Relaxed structures: I-42d AgGaTe2(101) on P63mc ZnO(11-20)

2 cells of AgGaTe2(101) on 3 of ZnO(11-20), with [1-1-1] along [1-101]; the film is strained by +4.2% and −2.6% in the plane and −0.3% along its normal. The learned potential PET-MAD placed the film on the substrate, for up to three pairs of terminations. DFT then relaxed up to 6 Å on each side of the interface, with the rest of the substrate held and the rest of the film rigid, and the same atoms of each slab alone.

The strained slab of I-42d AgGaTe2(101) alone (16 Ag, 16 Ga and 32 Te atoms), relaxed in r2SCAN+rVV10:
64
Lattice="5.2019 5.5981 0 -10.4037 5.5981 0 0 0 34.56" pbc="T T F"
Te -6.109 6.235 6.742
Te 1.694 6.234 6.742
Te -2.256 4.532 7.651
Te -4.856 10.13 7.651
Ga -8.329 6.427 7.976
Ga -0.526 6.427 7.976
Ga -4.669 5.101 8.593
Ga 3.134 5.1 8.593
Te 1.712 2.945 9.374
Te -0.888 8.543 9.374
Ag -0.987 3.508 9.884
Ag -3.587 9.106 9.885
Te -4.692 6.672 10.717
Te 3.111 6.672 10.717
Ag -7.3 7.261 11.403
Ag 0.503 7.26 11.404
Te -8.786 5.046 12.22
Te -0.983 5.046 12.22
Ga -3.524 5.589 12.819
Ga 4.279 5.589 12.819
Te -4.93 3.458 13.517
Te 2.872 3.458 13.517
Ga 0.335 3.91 14.201
Ga -2.265 9.509 14.201
Te -0.947 1.686 14.831
Te -3.548 7.284 14.831
Ag -3.571 2.202 15.578
Ag -6.172 7.8 15.578
Te -7.501 5.482 16.312
Te 0.302 5.482 16.312
Ag 0.275 0.465 16.991
Ag -2.326 6.063 16.991
Te -3.781 3.842 17.802
Te -6.383 9.44 17.802
Ga -6.323 4.384 18.401
Ga 1.48 4.384 18.401
Te 0.073 2.254 19.1
Te -2.527 7.852 19.1
Ga -2.463 2.706 19.783
Ga -5.064 8.304 19.783
Te -6.347 6.08 20.413
Te 1.456 6.08 20.413
Ag -8.971 6.595 21.16
Ag -1.168 6.595 21.16
Te -2.497 4.278 21.894
Te -5.098 9.876 21.894
Ag -5.125 4.858 22.573
Ag 2.678 4.858 22.573
Te 1.255 2.639 23.404
Te -1.346 8.238 23.404
Ga -1.273 3.218 23.983
Ga -3.874 8.816 23.983
Te -5.306 6.681 24.649
Te 2.496 6.681 24.649
Ga -7.838 7.182 25.468
Ga -0.035 7.182 25.468
Te -1.45 4.955 25.968
Te -4.051 10.553 25.968
Ag -4.325 4.858 26.4
Ag 3.478 4.858 26.4
Ag -7.109 3.885 27.074
Ag 0.694 3.885 27.074
Te -7.529 8.236 27.826
Te 0.274 8.236 27.826

The interface (16 Ag, 16 Ga, 84 O, 32 Te and 84 Zn atoms), relaxed in r2SCAN+rVV10:
232
Lattice="5.2019 5.5981 0 -10.4037 5.5981 0 0 0 57.6" pbc="T T F"
O -4.56 4.628 7.023
O 0.642 4.628 7.023
O -7.161 6.578 7.021
O -1.959 6.578 7.021
O 3.242 6.578 7.021
O -4.56 10.227 7.023
Zn -0.137 0.711 7.267
Zn -7.939 4.895 7.269
Zn -2.737 4.895 7.269
Zn 2.465 4.895 7.269
Zn -5.339 6.309 7.267
Zn -0.137 6.309 7.267
O 0.631 1.844 8.643
Zn -2.601 1.911 8.591
Zn -5.202 3.692 8.59
Zn 0 3.692 8.59
O -1.97 3.761 8.641
O 3.232 3.761 8.641
O -4.571 7.442 8.643
O 0.631 7.442 8.643
Zn -7.803 7.509 8.591
Zn -2.601 7.509 8.591
Zn -5.202 9.29 8.59
O -1.97 9.359 8.641
O -4.584 4.651 10.24
O 0.618 4.651 10.24
O -7.186 6.548 10.239
O -1.984 6.548 10.239
O 3.218 6.548 10.239
O -4.584 10.249 10.24
Zn -0.009 0.916 10.273
Zn -7.811 4.683 10.274
Zn -2.61 4.683 10.274
Zn 2.592 4.683 10.274
Zn -5.211 6.514 10.273
Zn -0.009 6.514 10.273
Zn -2.599 1.866 11.862
O 0.627 1.866 11.862
Zn -5.2 3.732 11.862
O -1.974 3.732 11.862
Zn 0.002 3.732 11.862
O 3.228 3.732 11.862
Zn -7.801 7.464 11.862
O -4.574 7.464 11.862
Zn -2.599 7.464 11.862
O 0.627 7.464 11.862
Zn -5.2 9.33 11.862
O -1.974 9.33 11.862
Zn 0.002 0.933 13.478
Zn -7.801 4.665 13.478
O -4.574 4.665 13.478
Zn -2.599 4.665 13.478
O 0.627 4.665 13.478
Zn 2.603 4.665 13.478
O -7.175 6.531 13.478
Zn -5.2 6.531 13.478
O -1.974 6.531 13.478
Zn 0.002 6.531 13.478
O 3.228 6.531 13.478
O -4.574 10.263 13.478
Zn -2.599 1.866 15.094
O 0.627 1.866 15.094
Zn -5.2 3.732 15.094
O -1.974 3.732 15.094
Zn 0.002 3.732 15.094
O 3.228 3.732 15.094
Zn -7.801 7.464 15.094
O -4.574 7.464 15.094
Zn -2.599 7.464 15.094
O 0.627 7.464 15.094
Zn -5.2 9.33 15.094
O -1.974 9.33 15.094
Zn 0.002 0.933 16.71
Zn -7.801 4.665 16.71
O -4.574 4.665 16.71
Zn -2.599 4.665 16.71
O 0.627 4.665 16.71
Zn 2.603 4.665 16.71
O -7.175 6.531 16.71
Zn -5.2 6.531 16.71
O -1.974 6.531 16.71
Zn 0.002 6.531 16.71
O 3.228 6.531 16.71
O -4.574 10.263 16.71
Zn -2.599 1.866 18.326
O 0.627 1.866 18.326
Zn -5.2 3.732 18.326
O -1.974 3.732 18.326
Zn 0.002 3.732 18.326
O 3.228 3.732 18.326
Zn -7.801 7.464 18.326
O -4.574 7.464 18.326
Zn -2.599 7.464 18.326
O 0.627 7.464 18.326
Zn -5.2 9.33 18.326
O -1.974 9.33 18.326
Zn 0.002 0.933 19.942
Zn -7.801 4.665 19.942
O -4.574 4.665 19.942
Zn -2.599 4.665 19.942
O 0.627 4.665 19.942
Zn 2.603 4.665 19.942
O -7.175 6.531 19.942
Zn -5.2 6.531 19.942
O -1.974 6.531 19.942
Zn 0.002 6.531 19.942
O 3.228 6.531 19.942
O -4.574 10.263 19.942
Zn -2.599 1.866 21.558
O 0.627 1.866 21.558
Zn -5.2 3.732 21.558
O -1.974 3.732 21.558
Zn 0.002 3.732 21.558
O 3.228 3.732 21.558
Zn -7.801 7.464 21.558
O -4.574 7.464 21.558
Zn -2.599 7.464 21.558
O 0.627 7.464 21.558
Zn -5.2 9.33 21.558
O -1.974 9.33 21.558
O 0.632 4.69 23.144
O -7.169 6.501 23.144
Zn -0.005 0.926 23.16
Zn -7.797 4.636 23.195
O -4.58 4.65 23.174
Zn -2.61 4.661 23.179
Zn 2.606 4.678 23.162
Zn -5.195 6.515 23.162
O -1.978 6.522 23.171
O 3.224 6.546 23.176
Zn -0.005 6.55 23.178
O -4.571 10.266 23.168
O 0.638 1.916 24.736
Zn -0.032 3.767 24.727
Zn -7.793 7.452 24.729
Zn -2.645 1.909 24.767
Zn -5.202 3.75 24.812
O 3.234 3.715 24.752
O -1.998 3.768 24.823
O -4.559 7.446 24.759
Zn -2.587 7.423 24.801
O 0.591 7.473 24.794
Zn -5.192 9.297 24.77
O -1.98 9.295 24.814
Zn -0.009 0.924 26.301
O 0.613 4.735 26.335
Zn 2.581 4.716 26.328
O -7.146 6.421 26.303
O 3.235 6.548 26.335
O -4.574 4.69 26.42
Zn -5.177 6.56 26.424
O -4.586 10.287 26.354
Zn -7.828 4.59 26.454
Zn -2.595 4.644 26.521
O -1.997 6.54 26.486
Zn -0.012 6.6 26.491
Zn 0.035 3.537 27.697
Zn -7.82 7.483 27.714
O 0.71 1.794 27.91
O 3.065 3.679 27.89
Zn -2.815 7.589 27.904
O -4.709 7.723 27.89
Zn -2.551 1.847 27.995
Zn -5.281 3.74 28.012
O -1.81 3.658 28.03
O 0.742 7.583 27.958
Zn -5.394 9.485 27.967
O -2.02 9.334 28.136
Te -0.677 0.446 29.678
Te -3.869 5.455 29.745
Ag -3.318 9.973 30.009
Ag 3.174 3.732 30.243
Ag -4.103 2.869 30.348
Ag -1.526 4.145 30.46
Te -7.503 6.81 31.235
Te 0.236 6.249 31.458
Ga 2.912 5.845 31.914
Ga -4.975 6.263 31.94
Te -3.547 8.46 32.451
Te -1.098 2.562 32.67
Ga 1.454 2.166 33.282
Ga -1.078 7.771 33.251
Te -5.01 4.455 33.877
Te 2.796 4.316 34.029
Ag -2.402 3.895 34.666
Ag -5.003 9.493 34.666
Te -8.876 6.213 35.401
Te -1.074 6.213 35.401
Ag -6.249 5.632 36.079
Ag 1.554 5.632 36.079
Te -2.192 2.256 36.891
Te -4.793 7.854 36.891
Ga 0.349 1.713 37.489
Ga -2.252 7.311 37.489
Te -6.047 3.844 38.188
Te 1.756 3.844 38.188
Ga -3.51 3.392 38.872
Ga -6.111 8.99 38.872
Te -10.03 5.616 39.502
Te -2.227 5.616 39.502
Ag -7.406 5.1 40.249
Ag 0.397 5.1 40.249
Te -6.078 7.418 40.983
Te 1.725 7.418 40.983
Ag -0.849 1.239 41.662
Ag -3.45 6.837 41.662
Te 0.607 3.461 42.473
Te -1.994 9.059 42.473
Ga -4.655 2.918 43.072
Ga -7.256 8.516 43.072
Te -3.248 5.049 43.77
Te 4.555 5.049 43.77
Ga -8.514 4.596 44.454
Ga -0.711 4.596 44.454
Te -7.231 6.821 45.084
Te 0.571 6.821 45.084
Ag -4.609 6.337 45.827
Ag 3.193 6.337 45.827
Te -0.691 3.05 46.58
Te -3.292 8.648 46.58
Ag 1.855 2.235 47.328
Ag -0.745 7.833 47.328
Te -4.436 4.522 47.925
Te 3.367 4.522 47.925
Ga -1.86 4.136 48.703
Ga -4.461 9.734 48.703
Ga -5.827 6.156 49.355
Ga 1.976 6.156 49.355
Te -8.41 6.278 49.637
Te -0.607 6.278 49.637
Te -1.873 2.336 50.588
Te -4.473 7.934 50.588

The strained slab of I-42d AgGaTe2(101) alone (16 Ag, 16 Ga and 32 Te atoms), relaxed in r2SCAN+rVV10:
64
Lattice="5.2019 5.5981 0 -10.4037 5.5981 0 0 0 34.56" pbc="T T F"
Te -3.897 5.601 6.745
Te 3.905 5.602 6.745
Ag -4.397 3.127 7.407
Ag -6.997 8.725 7.406
Ag -1.847 4.5 8.141
Ag -4.448 10.098 8.14
Te -7.569 6.469 8.61
Te 0.235 6.468 8.611
Ga -4.939 6.043 9.081
Ga 2.864 6.043 9.081
Te -1.001 2.61 9.901
Te -3.602 8.208 9.901
Ga 1.564 2.177 10.539
Ga -1.038 7.776 10.54
Te -4.979 4.412 11.158
Te 2.824 4.412 11.158
Ag -2.385 3.884 11.92
Ag -4.986 9.482 11.92
Te -8.859 6.201 12.654
Te -1.056 6.201 12.654
Ag -6.231 5.621 13.333
Ag 1.572 5.621 13.333
Te -2.175 2.244 14.144
Te -4.775 7.842 14.144
Ga 0.367 1.702 14.743
Ga -2.234 7.3 14.743
Te -6.03 3.832 15.442
Te 1.773 3.832 15.442
Ga -3.493 3.38 16.125
Ga -6.094 8.978 16.125
Te -10.013 5.604 16.755
Te -2.21 5.604 16.755
Ag -7.389 5.088 17.503
Ag 0.414 5.088 17.503
Te -6.06 7.406 18.237
Te 1.743 7.406 18.237
Ag -0.831 1.227 18.916
Ag -3.432 6.825 18.916
Te 0.624 3.449 19.727
Te -1.977 9.047 19.727
Ga -4.637 2.906 20.326
Ga -7.238 8.504 20.326
Te -3.231 5.037 21.024
Te 4.572 5.037 21.024
Ga -8.497 4.585 21.708
Ga -0.694 4.585 21.708
Te -7.214 6.809 22.338
Te 0.589 6.809 22.338
Ag -4.592 6.325 23.08
Ag 3.211 6.325 23.08
Te -0.673 3.038 23.834
Te -3.274 8.636 23.834
Ag 1.873 2.223 24.582
Ag -0.728 7.821 24.582
Te -4.418 4.51 25.179
Te 3.384 4.51 25.179
Ga -1.842 4.124 25.957
Ga -4.443 9.722 25.957
Ga -5.809 6.144 26.608
Ga 1.994 6.144 26.608
Te -8.393 6.266 26.891
Te -0.59 6.266 26.891
Te -1.855 2.324 27.842
Te -4.456 7.922 27.842
